Relaxed structures from a DFT study of an adlayer of dmbd on Ru(0001)

They can include metastable forms and reference structures, such as a clean host or a free molecule. Learned potentials proposed many of the starting structures, and made any amorphous part.

A slab (C30H50Ru100), relaxed in rev-vdW-DF2 with the first 50 atoms held:
180
Lattice="13.5531 0 0 -6.7765 11.7373 0 0 0 25" pbc="T T F"
Ru 0 1.565 6
Ru 2.711 1.565 6
Ru 5.421 1.565 6
Ru 8.132 1.565 6
Ru 10.842 1.565 6
Ru -1.355 3.912 6
Ru 1.355 3.912 6
Ru 4.066 3.912 6
Ru 6.777 3.912 6
Ru 9.487 3.912 6
Ru -2.711 6.26 6
Ru 0 6.26 6
Ru 2.711 6.26 6
Ru 5.421 6.26 6
Ru 8.132 6.26 6
Ru -4.066 8.607 6
Ru -1.355 8.607 6
Ru 1.355 8.607 6
Ru 4.066 8.607 6
Ru 6.776 8.607 6
Ru -5.421 10.955 6
Ru -2.711 10.955 6
Ru 0 10.955 6
Ru 2.711 10.955 6
Ru 5.421 10.955 6
Ru 1.355 0.782 8.138
Ru 4.066 0.782 8.138
Ru 6.777 0.782 8.138
Ru 9.487 0.782 8.138
Ru 12.198 0.782 8.138
Ru 0 3.13 8.138
Ru 2.711 3.13 8.138
Ru 5.421 3.13 8.138
Ru 8.132 3.13 8.138
Ru 10.843 3.13 8.138
Ru -1.355 5.477 8.138
Ru 1.355 5.477 8.138
Ru 4.066 5.477 8.138
Ru 6.777 5.477 8.138
Ru 9.487 5.477 8.138
Ru -2.711 7.825 8.138
Ru 0 7.825 8.138
Ru 2.711 7.825 8.138
Ru 5.421 7.825 8.138
Ru 8.132 7.825 8.138
Ru -4.066 10.172 8.138
Ru -1.355 10.172 8.138
Ru 1.355 10.172 8.138
Ru 4.066 10.172 8.138
Ru 6.777 10.172 8.138
Ru 4.059 3.907 10.23
Ru -0.003 6.255 10.242
Ru 5.423 10.957 10.228
Ru 8.142 1.549 10.261
Ru 0.006 1.563 10.268
Ru 2.72 1.565 10.257
Ru 5.432 1.557 10.288
Ru 10.823 1.582 10.289
Ru -1.36 3.905 10.273
Ru 1.353 3.899 10.296
Ru 6.761 3.902 10.267
Ru 9.502 3.9 10.26
Ru -2.704 6.257 10.296
Ru 2.692 6.268 10.28
Ru 5.419 6.256 10.261
Ru 8.133 6.268 10.265
Ru -4.061 8.588 10.262
Ru -1.37 8.59 10.275
Ru 1.354 8.6 10.273
Ru 4.078 8.604 10.258
Ru 6.78 8.589 10.293
Ru -5.429 10.945 10.265
Ru -2.699 10.94 10.268
Ru 0.015 10.962 10.277
Ru 2.72 10.95 10.291
Ru 4.09 0.759 12.314
Ru 6.809 0.772 12.329
Ru 12.213 0.758 12.277
Ru 0.012 3.119 12.325
Ru 2.691 3.106 12.337
Ru 8.147 3.147 12.282
Ru -1.364 5.444 12.332
Ru 4.068 5.441 12.278
Ru 9.519 5.456 12.304
Ru 0.002 7.806 12.309
Ru 5.436 7.799 12.322
Ru 8.151 7.81 12.337
Ru 4.074 10.148 12.316
Ru -4.038 10.185 12.286
Ru 1.389 10.155 12.308
Ru 5.417 3.092 12.439
Ru 6.801 10.133 12.429
Ru -1.33 10.175 12.369
Ru 1.377 0.748 12.471
Ru 9.5 0.72 12.546
Ru 6.755 5.442 12.456
Ru 1.385 5.474 12.46
Ru 2.752 7.827 12.501
Ru 10.844 3.111 12.578
Ru -2.743 7.803 12.595
C 4.2 3.902 14.043
C 0.206 6.292 14.032
H -0.594 9.658 14.02
C 5.651 10.988 13.991
H 12.167 0.356 14.115
H 8.085 3.442 14.136
C 7.819 4.553 14.075
H -0.191 7.377 14.128
C -4.272 11.578 14.113
H 3.928 4.996 14.167
H -4.002 10.47 14.197
C 8.45 0.815 14.434
C -4.054 7.773 14.35
H -4.807 8.575 14.432
H 4.803 10.414 14.422
H 7.671 1.587 14.49
H -1.017 2.11 14.531
C 11.758 2.877 14.514
H 3.363 3.308 14.482
C 5.549 3.606 14.527
H -0.569 5.641 14.482
C 3.702 7.615 14.478
C 6.973 10.689 14.528
C 1.148 0.124 14.557
H 3.327 0.398 14.603
C 6.473 4.799 14.554
H 8.636 5.097 14.566
C 1.561 6.165 14.556
H 4.354 6.748 14.563
C 2.277 7.49 14.61
C 9.846 1.137 14.699
C 10.364 2.555 14.731
C -1.389 10.207 14.661
H 9.121 6.828 14.753
C -2.685 8.063 14.794
H 4.14 8.508 14.938
H 1.339 11.614 14.896
H -1.456 3.789 15.021
H -1.041 11.135 15.127
C -2.289 9.418 15.305
H 2.027 9.545 15.259
H -2.35 5.995 15.371
H 0.551 8.584 15.448
H 5.065 1.712 15.471
H 1.621 2 15.543
H 6.845 6.705 15.538
C 1.645 8.545 15.507
H 6.359 8.858 15.516
H 1.249 4.264 15.562
C 1.032 1.089 15.724
C 5.638 2.628 15.685
C 1.761 5.223 15.728
C 6.344 5.746 15.733
C 6.987 9.74 15.712
H 3.409 10.967 15.747
H 10.014 4.421 15.847
C -2.208 7 15.791
C 10.406 0.3 15.852
H -0.002 1.391 15.938
H 6.67 2.334 15.924
C 9.771 3.353 15.895
H 2.821 5.022 15.939
H 11.485 0.428 16.014
H 8.687 3.236 16.021
H 5.299 5.951 16.006
H 7.992 9.389 15.974
H -1.155 7.117 16.085
H 1.423 0.61 16.643
H 5.215 3.087 16.6
H 6.821 5.292 16.624
H 1.338 5.683 16.643
H 1.911 8.334 16.561
H 6.582 10.252 16.607
H -2.814 7.062 16.715
C -2.777 9.819 16.679
H 9.904 0.636 16.778
H 10.24 2.965 16.818
H -2.699 10.906 16.828
H -3.817 9.51 16.862
H -2.162 9.332 17.456

A slab (C30H50Ru100), relaxed in rev-vdW-DF2 with the first 50 atoms held:
180
Lattice="13.5531 0 0 -6.7765 11.7373 0 0 0 25" pbc="T T F"
Ru 0 1.565 6
Ru 2.711 1.565 6
Ru 5.421 1.565 6
Ru 8.132 1.565 6
Ru 10.842 1.565 6
Ru -1.355 3.912 6
Ru 1.355 3.912 6
Ru 4.066 3.912 6
Ru 6.777 3.912 6
Ru 9.487 3.912 6
Ru -2.711 6.26 6
Ru 0 6.26 6
Ru 2.711 6.26 6
Ru 5.421 6.26 6
Ru 8.132 6.26 6
Ru -4.066 8.607 6
Ru -1.355 8.607 6
Ru 1.355 8.607 6
Ru 4.066 8.607 6
Ru 6.776 8.607 6
Ru -5.421 10.955 6
Ru -2.711 10.955 6
Ru 0 10.955 6
Ru 2.711 10.955 6
Ru 5.421 10.955 6
Ru 1.355 0.782 8.138
Ru 4.066 0.782 8.138
Ru 6.777 0.782 8.138
Ru 9.487 0.782 8.138
Ru 12.198 0.782 8.138
Ru 0 3.13 8.138
Ru 2.711 3.13 8.138
Ru 5.421 3.13 8.138
Ru 8.132 3.13 8.138
Ru 10.843 3.13 8.138
Ru -1.355 5.477 8.138
Ru 1.355 5.477 8.138
Ru 4.066 5.477 8.138
Ru 6.777 5.477 8.138
Ru 9.487 5.477 8.138
Ru -2.711 7.825 8.138
Ru 0 7.825 8.138
Ru 2.711 7.825 8.138
Ru 5.421 7.825 8.138
Ru 8.132 7.825 8.138
Ru -4.066 10.172 8.138
Ru -1.355 10.172 8.138
Ru 1.355 10.172 8.138
Ru 4.066 10.172 8.138
Ru 6.777 10.172 8.138
Ru 5.421 6.275 10.248
Ru -2.705 10.951 10.236
Ru 0.009 1.567 10.259
Ru 2.714 1.556 10.269
Ru 5.434 1.562 10.278
Ru 8.146 1.557 10.262
Ru 10.83 1.573 10.289
Ru -1.354 3.92 10.27
Ru 1.353 3.918 10.252
Ru 4.079 3.91 10.261
Ru 6.763 3.921 10.257
Ru 9.508 3.893 10.271
Ru -2.712 6.242 10.27
Ru 0.016 6.248 10.269
Ru 2.702 6.267 10.278
Ru 8.129 6.261 10.304
Ru -4.059 8.598 10.267
Ru -1.361 8.616 10.28
Ru 1.363 8.606 10.264
Ru 4.064 8.603 10.283
Ru 6.777 8.614 10.279
Ru 0.006 10.948 10.293
Ru -5.43 10.958 10.255
Ru 2.71 10.961 10.292
Ru 5.418 10.954 10.264
Ru 4.089 0.785 12.306
Ru 6.804 0.768 12.32
Ru 12.25 0.787 12.308
Ru 2.708 3.114 12.287
Ru 8.125 3.148 12.291
Ru 0.01 3.171 12.308
Ru 4.106 5.449 12.302
Ru -1.354 5.454 12.338
Ru 9.493 5.477 12.339
Ru -0.004 7.79 12.296
Ru 5.45 7.805 12.313
Ru 8.116 7.825 12.337
Ru 1.367 10.134 12.327
Ru -4.061 10.175 12.303
Ru 4.089 10.166 12.312
Ru 1.377 0.781 12.376
Ru 5.431 3.093 12.379
Ru 6.82 5.456 12.392
Ru -2.69 7.825 12.446
Ru 6.812 10.181 12.364
Ru 10.859 3.07 12.501
Ru 1.423 5.49 12.502
Ru 2.77 7.862 12.507
Ru -1.343 10.181 12.474
Ru 9.484 0.704 12.551
C 12.098 2.277 14.116
H 8.142 3.514 14.139
C 7.864 4.635 14.094
C 2.749 4.858 14.103
C -1.413 7.252 14.122
C -2.734 10.715 14.089
H 12.533 1.217 14.182
H 3.886 5.047 14.158
H -0.329 7.561 14.216
H -3.835 10.388 14.207
H 8.838 5.129 14.377
C 7.017 9.721 14.424
C 1.568 1.006 14.501
C 5.501 2.844 14.54
C -2.34 8.298 14.529
C 2.136 8.565 14.498
H 7.649 8.785 14.463
C -1.791 9.7 14.546
C 8.66 0.834 14.602
C 10.716 2.339 14.575
H -0.72 2.944 14.61
H 2.577 3.885 14.602
C 1.98 6.006 14.574
H -1.524 6.255 14.592
C 2.774 7.285 14.605
H 1.057 8.667 14.609
H -2.642 11.707 14.572
C 10.079 0.979 14.651
H 2.63 1.285 14.676
H 1.054 1.965 14.713
H 6.214 2.01 14.691
H 6.012 9.312 14.659
H 8.02 1.703 14.76
H 4.525 2.432 14.854
H 2.683 9.408 14.921
H 4.985 11.312 14.995
H 1.469 11.65 15.021
H 4.79 6.534 15.083
C 6.889 4.851 15.209
C 5.843 3.996 15.43
C 4.048 7.264 15.431
H 4.524 8.255 15.428
H 10.822 4.295 15.529
H -3.747 6.948 15.461
H 7.512 6.875 15.503
C 4.075 11.695 15.476
C 1.197 0.074 15.62
H 0.399 4.877 15.56
C -3.348 7.96 15.601
H -4.187 8.669 15.618
C 7.428 10.57 15.592
H -0.515 11.104 15.598
C 10.397 3.295 15.707
C 1.024 5.769 15.726
C -0.922 10.09 15.726
H 3.438 10.842 15.742
H 9.318 3.397 15.885
H 0.365 6.626 15.918
H -0.085 9.399 15.899
C 7.253 5.996 16.113
H 11.162 0.432 16.428
H 3.915 4.133 16.413
H 3.798 7.021 16.483
H 10.839 2.902 16.644
H -2.865 7.999 16.599
H -1.532 10.092 16.65
C 4.986 4.072 16.671
H 1.608 5.604 16.653
H 8.14 5.755 16.726
H 6.446 6.291 16.793
H 6.84 8.834 16.764
H 1.858 1.728 16.869
C 7.14 9.879 16.919
C 1.509 0.692 16.977
H 5.105 3.139 17.25
H 5.224 4.909 17.337
H 2.298 0.132 17.51
H 6.317 10.379 17.46
H 0.626 0.702 17.639
H -5.542 9.88 17.594

A slab (C30H50Ru100), relaxed in rev-vdW-DF2 with the first 50 atoms held:
180
Lattice="13.5531 0 0 -6.7765 11.7373 0 0 0 25" pbc="T T F"
Ru 0 1.565 6
Ru 2.711 1.565 6
Ru 5.421 1.565 6
Ru 8.132 1.565 6
Ru 10.842 1.565 6
Ru -1.355 3.912 6
Ru 1.355 3.912 6
Ru 4.066 3.912 6
Ru 6.777 3.912 6
Ru 9.487 3.912 6
Ru -2.711 6.26 6
Ru 0 6.26 6
Ru 2.711 6.26 6
Ru 5.421 6.26 6
Ru 8.132 6.26 6
Ru -4.066 8.607 6
Ru -1.355 8.607 6
Ru 1.355 8.607 6
Ru 4.066 8.607 6
Ru 6.776 8.607 6
Ru -5.421 10.955 6
Ru -2.711 10.955 6
Ru 0 10.955 6
Ru 2.711 10.955 6
Ru 5.421 10.955 6
Ru 1.355 0.782 8.138
Ru 4.066 0.782 8.138
Ru 6.777 0.782 8.138
Ru 9.487 0.782 8.138
Ru 12.198 0.782 8.138
Ru 0 3.13 8.138
Ru 2.711 3.13 8.138
Ru 5.421 3.13 8.138
Ru 8.132 3.13 8.138
Ru 10.843 3.13 8.138
Ru -1.355 5.477 8.138
Ru 1.355 5.477 8.138
Ru 4.066 5.477 8.138
Ru 6.777 5.477 8.138
Ru 9.487 5.477 8.138
Ru -2.711 7.825 8.138
Ru 0 7.825 8.138
Ru 2.711 7.825 8.138
Ru 5.421 7.825 8.138
Ru 8.132 7.825 8.138
Ru -4.066 10.172 8.138
Ru -1.355 10.172 8.138
Ru 1.355 10.172 8.138
Ru 4.066 10.172 8.138
Ru 6.777 10.172 8.138
Ru 4.066 3.907 10.238
Ru -4.067 8.602 10.233
Ru -5.434 10.956 10.247
Ru 5.432 1.548 10.289
Ru 0.007 1.56 10.259
Ru 2.713 1.558 10.268
Ru 8.137 1.556 10.258
Ru 10.83 1.562 10.284
Ru -1.357 3.922 10.264
Ru 1.363 3.921 10.295
Ru 6.77 3.905 10.268
Ru 9.51 3.898 10.266
Ru 0.008 6.247 10.273
Ru -2.703 6.251 10.296
Ru 2.689 6.273 10.297
Ru 5.418 6.252 10.271
Ru 8.142 6.259 10.259
Ru -1.377 8.598 10.274
Ru 1.363 8.59 10.265
Ru 4.057 8.602 10.262
Ru 6.78 8.595 10.285
Ru 2.719 10.947 10.298
Ru 5.414 10.942 10.266
Ru -2.708 10.954 10.255
Ru 0.006 10.965 10.253
Ru 4.088 0.77 12.313
Ru 6.795 0.773 12.33
Ru 12.239 0.769 12.312
Ru 0.009 3.125 12.298
Ru 2.726 3.1 12.316
Ru 8.168 3.135 12.286
Ru 4.07 5.438 12.288
Ru -1.35 5.47 12.343
Ru 9.526 5.458 12.335
Ru 0 7.838 12.292
Ru 5.423 7.814 12.31
Ru 8.122 7.8 12.325
Ru 4.055 10.142 12.319
Ru -4.075 10.177 12.295
Ru 1.371 10.154 12.31
Ru 1.381 0.745 12.366
Ru 6.788 5.455 12.445
Ru -1.369 10.157 12.433
Ru 6.764 10.174 12.359
Ru 9.469 0.71 12.515
Ru 5.456 3.083 12.453
Ru 10.868 3.06 12.509
Ru -2.737 7.81 12.459
Ru 1.359 5.427 12.559
Ru 2.705 7.817 12.571
C 4.337 3.914 14.05
C -3.964 8.752 14.05
C 12.052 2.187 14.118
C 7.956 4.626 14.085
H 4.03 5.006 14.143
C -0.321 9.353 14.12
H 12.421 1.091 14.184
H 8.244 3.533 14.187
H -0.05 8.258 14.192
H -4.232 9.873 14.181
C 0.312 5.619 14.448
C 1.697 0.868 14.471
C 8.505 0.91 14.48
H 3.53 3.306 14.504
C 5.686 3.682 14.549
C 6.594 4.887 14.538
H -0.424 6.431 14.501
H 4.427 6.788 14.492
C 3.669 7.576 14.488
H 8.758 8.181 14.521
C -2.619 8.441 14.528
C -1.685 9.623 14.52
C 6.555 9.924 14.463
H 2.809 0.908 14.585
C 9.932 1.02 14.627
H 7.862 1.785 14.57
C 10.67 2.331 14.578
H -0.724 2.781 14.635
H 8.769 5.218 14.555
H 6.71 8.838 14.645
H 0.481 9.938 14.593
H 5.457 10.024 14.602
H 1.404 1.922 14.684
C 1.72 5.877 14.705
C 2.274 7.281 14.727
H 8.059 0.024 14.944
H -0.068 4.71 14.928
H 4.039 8.483 14.981
H 3.401 10.708 15.316
H -1.242 11.537 15.421
H 10.918 4.265 15.548
H -3.14 6.589 15.533
H 7.003 6.798 15.499
H -2.958 11.062 15.543
C 1.19 0.033 15.611
H 5.215 1.834 15.583
C -1.924 10.688 15.565
C 7.197 10.652 15.606
C 3.761 11.719 15.56
H 4.858 11.712 15.55
C 5.796 2.753 15.743
C 10.438 3.291 15.73
H 1.974 3.945 15.718
C 6.464 5.859 15.698
C -2.525 7.486 15.703
C 2.244 5.004 15.847
H 1.964 9.179 15.792
H 9.372 3.46 15.935
H 5.423 6.11 15.941
H -1.497 7.156 15.909
C 1.71 8.114 15.879
H 6.831 2.474 15.985
H 3.327 5.08 16.013
H 0.627 8.014 16.027
H 10.222 0.207 16.597
H 5.385 3.257 16.639
H 6.904 5.408 16.609
H -2.895 7.983 16.621
H -1.744 10.273 16.577
H 10.878 2.864 16.652
H 2.425 1.361 16.815
H 1.757 5.348 16.778
H 2.189 7.748 16.806
H 6.088 9.223 16.813
C 6.857 9.998 16.941
C 1.657 0.586 16.953
H 7.742 9.512 17.391
H 0.822 1.047 17.512
H -4.693 11.543 17.605
H 6.481 10.723 17.68

A slab (C30H50Ru100), relaxed in rev-vdW-DF2 with the first 50 atoms held:
180
Lattice="13.5531 0 0 -6.7765 11.7373 0 0 0 25" pbc="T T F"
Ru 0 1.565 6
Ru 2.711 1.565 6
Ru 5.421 1.565 6
Ru 8.132 1.565 6
Ru 10.842 1.565 6
Ru -1.355 3.912 6
Ru 1.355 3.912 6
Ru 4.066 3.912 6
Ru 6.777 3.912 6
Ru 9.487 3.912 6
Ru -2.711 6.26 6
Ru 0 6.26 6
Ru 2.711 6.26 6
Ru 5.421 6.26 6
Ru 8.132 6.26 6
Ru -4.066 8.607 6
Ru -1.355 8.607 6
Ru 1.355 8.607 6
Ru 4.066 8.607 6
Ru 6.776 8.607 6
Ru -5.421 10.955 6
Ru -2.711 10.955 6
Ru 0 10.955 6
Ru 2.711 10.955 6
Ru 5.421 10.955 6
Ru 1.355 0.782 8.138
Ru 4.066 0.782 8.138
Ru 6.777 0.782 8.138
Ru 9.487 0.782 8.138
Ru 12.198 0.782 8.138
Ru 0 3.13 8.138
Ru 2.711 3.13 8.138
Ru 5.421 3.13 8.138
Ru 8.132 3.13 8.138
Ru 10.843 3.13 8.138
Ru -1.355 5.477 8.138
Ru 1.355 5.477 8.138
Ru 4.066 5.477 8.138
Ru 6.777 5.477 8.138
Ru 9.487 5.477 8.138
Ru -2.711 7.825 8.138
Ru 0 7.825 8.138
Ru 2.711 7.825 8.138
Ru 5.421 7.825 8.138
Ru 8.132 7.825 8.138
Ru -4.066 10.172 8.138
Ru -1.355 10.172 8.138
Ru 1.355 10.172 8.138
Ru 4.066 10.172 8.138
Ru 6.777 10.172 8.138
Ru 5.416 6.279 10.229
Ru 1.355 8.612 10.243
Ru -2.701 10.952 10.236
Ru 0.001 1.567 10.27
Ru 2.716 1.56 10.272
Ru 5.438 1.563 10.279
Ru 8.151 1.561 10.273
Ru 10.836 1.58 10.309
Ru -1.356 3.916 10.28
Ru 1.347 3.908 10.262
Ru 4.078 3.913 10.264
Ru 6.761 3.921 10.255
Ru 9.498 3.889 10.27
Ru -2.708 6.243 10.264
Ru 0.006 6.257 10.282
Ru 2.706 6.268 10.273
Ru 8.13 6.261 10.275
Ru -4.058 8.601 10.266
Ru -1.369 8.616 10.293
Ru 4.072 8.598 10.278
Ru 6.783 8.592 10.256
Ru 5.44 10.943 10.258
Ru -5.422 10.956 10.259
Ru 0.004 10.951 10.293
Ru 2.722 10.968 10.3
Ru 12.23 0.731 12.308
Ru 4.092 0.782 12.306
Ru 6.819 0.766 12.325
Ru 2.714 3.12 12.296
Ru -0.026 3.153 12.319
Ru 8.103 3.167 12.3
Ru -1.357 5.474 12.331
Ru 4.103 5.468 12.305
Ru 9.495 5.494 12.304
Ru 0.038 7.835 12.301
Ru 5.466 7.802 12.316
Ru 8.114 7.831 12.32
Ru -4.075 10.162 12.297
Ru 1.377 10.157 12.327
Ru 4.1 10.152 12.32
Ru 1.373 0.814 12.371
Ru 5.414 3.088 12.377
Ru 6.798 5.476 12.366
Ru 6.816 10.16 12.37
Ru 1.394 5.473 12.472
Ru -2.696 7.794 12.484
Ru 2.741 7.827 12.457
Ru -1.359 10.154 12.487
Ru 9.51 0.735 12.567
Ru 10.841 3.13 12.563
H 12.373 0.288 14.134
C 2.798 4.904 14.076
C -2.722 10.77 14.071
C 5.95 10.928 14.126
H 7.935 3.614 14.154
C 7.592 4.711 14.169
H 3.912 5.221 14.176
C 1.555 8.399 14.196
H -3.855 10.565 14.156
H 0.474 8.127 14.286
H 5.013 10.366 14.372
H 4.228 0.022 14.543
C 8.528 0.925 14.493
C 1.472 1.063 14.541
C 5.329 2.795 14.546
C 11.811 2.949 14.498
H 8.521 5.251 14.456
C 1.893 5.942 14.55
C -2.004 7.087 14.471
C 2.478 7.329 14.529
H 7.806 1.74 14.592
H -0.998 2.152 14.592
H 2.706 3.911 14.558
H -0.922 7.02 14.575
C -2.673 8.352 14.586
C -1.916 9.656 14.565
C 9.929 1.212 14.709
H 0.827 1.941 14.74
H 6.051 1.982 14.743
C 10.415 2.638 14.713
H 1.716 9.39 14.657
H 2.486 1.421 14.789
H 4.347 2.353 14.786
H -2.517 6.225 14.911
H 8.169 0.002 14.96
H -1.402 3.882 14.962
H -4.667 9.109 15.127
C 6.601 4.833 15.28
H 4.482 6.99 15.308
H 9.104 7.357 15.293
C 6.882 10.81 15.289
C -3.948 8.328 15.405
H 3.917 8.669 15.419
C 5.576 3.951 15.46
C 3.6 7.621 15.499
C -5.65 11.69 15.489
H 0.557 4.582 15.588
H 6.242 8.805 15.648
H -0.476 10.894 15.623
H 10.013 4.543 15.728
C 1.002 5.579 15.72
H 7.08 6.883 15.671
C -1 9.934 15.74
H 3.53 11.029 15.691
C 10.531 0.36 15.821
C 9.794 3.471 15.83
H 0.191 6.301 15.89
H -0.253 9.144 15.898
H 11.613 0.489 15.955
H 8.712 3.336 15.951
C 6.9 5.955 16.235
C 6.513 9.698 16.233
H 3.765 3.436 16.535
H 3.27 7.445 16.543
H -3.702 8.456 16.479
H -3.737 11.616 16.511
H 1.605 5.555 16.649
C 4.677 4.035 16.678
H -1.603 9.99 16.668
C -4.813 11.69 16.746
H 10.054 0.675 16.768
H 10.263 3.14 16.776
H 7.82 5.747 16.812
H 5.629 9.964 16.84
H 4.367 5.06 16.927
H 7.319 9.415 16.919
H 6.094 6.144 16.954
H 1.834 0.914 17.274
H -5.063 10.888 17.452
H 5.186 3.626 17.57

A slab (C36H60Ru100), relaxed in rev-vdW-DF2 with the first 50 atoms held:
196
Lattice="13.5531 0 0 -6.7765 11.7373 0 0 0 25" pbc="T T F"
Ru 0 1.565 6
Ru 2.711 1.565 6
Ru 5.421 1.565 6
Ru 8.132 1.565 6
Ru 10.842 1.565 6
Ru -1.355 3.912 6
Ru 1.355 3.912 6
Ru 4.066 3.912 6
Ru 6.777 3.912 6
Ru 9.487 3.912 6
Ru -2.711 6.26 6
Ru 0 6.26 6
Ru 2.711 6.26 6
Ru 5.421 6.26 6
Ru 8.132 6.26 6
Ru -4.066 8.607 6
Ru -1.355 8.607 6
Ru 1.355 8.607 6
Ru 4.066 8.607 6
Ru 6.776 8.607 6
Ru -5.421 10.955 6
Ru -2.711 10.955 6
Ru 0 10.955 6
Ru 2.711 10.955 6
Ru 5.421 10.955 6
Ru 1.355 0.782 8.138
Ru 4.066 0.782 8.138
Ru 6.777 0.782 8.138
Ru 9.487 0.782 8.138
Ru 12.198 0.782 8.138
Ru 0 3.13 8.138
Ru 2.711 3.13 8.138
Ru 5.421 3.13 8.138
Ru 8.132 3.13 8.138
Ru 10.843 3.13 8.138
Ru -1.355 5.477 8.138
Ru 1.355 5.477 8.138
Ru 4.066 5.477 8.138
Ru 6.777 5.477 8.138
Ru 9.487 5.477 8.138
Ru -2.711 7.825 8.138
Ru 0 7.825 8.138
Ru 2.711 7.825 8.138
Ru 5.421 7.825 8.138
Ru 8.132 7.825 8.138
Ru -4.066 10.172 8.138
Ru -1.355 10.172 8.138
Ru 1.355 10.172 8.138
Ru 4.066 10.172 8.138
Ru 6.777 10.172 8.138
Ru 5.415 1.561 10.243
Ru 2.709 6.255 10.237
Ru 5.422 6.268 10.225
Ru -1.347 8.593 10.24
Ru -0.02 1.566 10.288
Ru 2.714 1.556 10.26
Ru 8.162 1.551 10.256
Ru 10.841 1.558 10.276
Ru -1.363 3.904 10.262
Ru 1.366 3.923 10.251
Ru 4.048 3.898 10.258
Ru 6.769 3.926 10.262
Ru 9.503 3.907 10.268
Ru 0.026 6.25 10.279
Ru -2.705 6.253 10.276
Ru 8.118 6.264 10.288
Ru -4.077 8.619 10.285
Ru 1.357 8.601 10.268
Ru 4.06 8.632 10.294
Ru 6.792 8.603 10.287
Ru -5.417 10.929 10.253
Ru -2.733 10.967 10.287
Ru 0.012 10.953 10.259
Ru 2.719 10.959 10.28
Ru 5.42 10.952 10.308
Ru 1.348 0.776 12.297
Ru 6.766 0.792 12.266
Ru 2.744 3.139 12.309
Ru 5.387 3.125 12.29
Ru 8.132 3.114 12.3
Ru 0.043 3.16 12.303
Ru 4.052 5.41 12.306
Ru -1.347 5.47 12.318
Ru 9.497 5.482 12.312
Ru -2.688 7.821 12.295
Ru 2.688 7.778 12.307
Ru 5.423 7.833 12.324
Ru -0.054 7.866 12.346
Ru 6.795 10.132 12.335
Ru -1.35 10.152 12.281
Ru 9.419 0.843 12.401
Ru 12.225 0.765 12.406
Ru 10.824 3.162 12.413
Ru 6.727 5.442 12.4
Ru 1.336 10.145 12.391
Ru 4.097 10.137 12.413
Ru 4.086 0.829 12.509
Ru 1.338 5.504 12.538
Ru -4.07 10.216 12.5
Ru 8.143 7.738 12.555
C 5.435 6.258 14.015
C -1.209 8.627 14.035
H 1.091 0.342 14.135
C 8.362 1.733 14.114
H 7.895 2.84 14.054
H -1.464 9.775 14.073
H 3.612 10.852 14.123
C -5.197 11.043 14.133
H 0.078 3.471 14.161
C 0.318 4.612 14.186
H 3.026 7.233 14.247
H 5.223 7.37 14.216
H -2.23 8.174 14.214
H 11.357 0.95 14.272
H 7.426 1.151 14.3
H 9.278 5.596 14.252
C 2.074 6.617 14.275
C 9.073 6.717 14.279
H -0.712 5.062 14.369
H 4.579 5.65 14.402
H 0.246 10.949 14.403
C 4.944 0.909 14.546
C 6.753 5.85 14.486
H 1.276 7.338 14.535
C 3.527 0.747 14.59
C 10.838 3.421 14.573
C 7.703 7.001 14.599
C 1.074 10.25 14.601
H -5.929 10.376 14.623
C -3.832 11.101 14.61
C 12.399 0.773 14.672
C 4.141 9.97 14.653
H 5.581 0.061 14.798
H -1.654 3.295 14.827
H 10.68 4.5 14.779
H -0.625 1.701 14.885
H 5.341 1.867 14.901
H -3.704 7.216 14.863
H 3.45 9.156 14.879
H 1.719 1.927 15.032
H 1.909 10.825 15.006
H 3.237 2.834 15.082
C 2.779 1.855 15.304
H 6.145 3.953 15.337
C -0.454 8.424 15.285
C 9.036 1.848 15.441
C 1.134 4.746 15.442
C 2.128 5.659 15.424
C 6.854 4.771 15.542
H 6.427 8.509 15.46
C 0.632 9.22 15.547
C 10.099 2.666 15.63
H 7.867 4.342 15.6
H -3.572 9.169 15.616
H -1.507 6.595 15.743
C 7.364 7.985 15.686
C 4.944 10.374 15.73
C 5.72 11.559 15.7
H 8.143 8.739 15.83
C -3.353 10.234 15.753
H -2.272 10.337 15.921
H 7.556 0.519 16.332
C -0.993 7.419 16.265
H 2.844 1.691 16.399
H 0.158 3.092 16.449
H 3.812 6.639 16.378
H 6.612 5.186 16.541
C 8.362 1.2 16.631
C 3.073 5.853 16.583
H 7.231 7.453 16.649
H 0.452 1.009 16.702
C 0.739 3.995 16.68
H -3.85 10.564 16.688
H 3.629 4.923 16.8
C 13.402 0.111 16.874
H -0.201 6.979 16.887
H 4.377 8.626 16.88
C 1.329 9.127 16.882
H 2.168 9.83 16.934
C 10.61 2.9 17.036
H -1.732 7.878 16.951
C 4.877 9.593 17.022
H 11.351 3.711 17.055
H 1.716 8.117 17.089
H -6.237 11.013 17.081
H 9.075 0.625 17.246
H 7.919 1.966 17.295
H 1.612 3.693 17.279
H 0.101 4.621 17.334
H 11.095 1.996 17.448
H 2.545 6.125 17.513
H 5.866 9.404 17.463
H 9.797 3.169 17.732
H 0.638 9.373 17.707
H 12.822 0.27 17.8
H 4.301 10.153 17.781
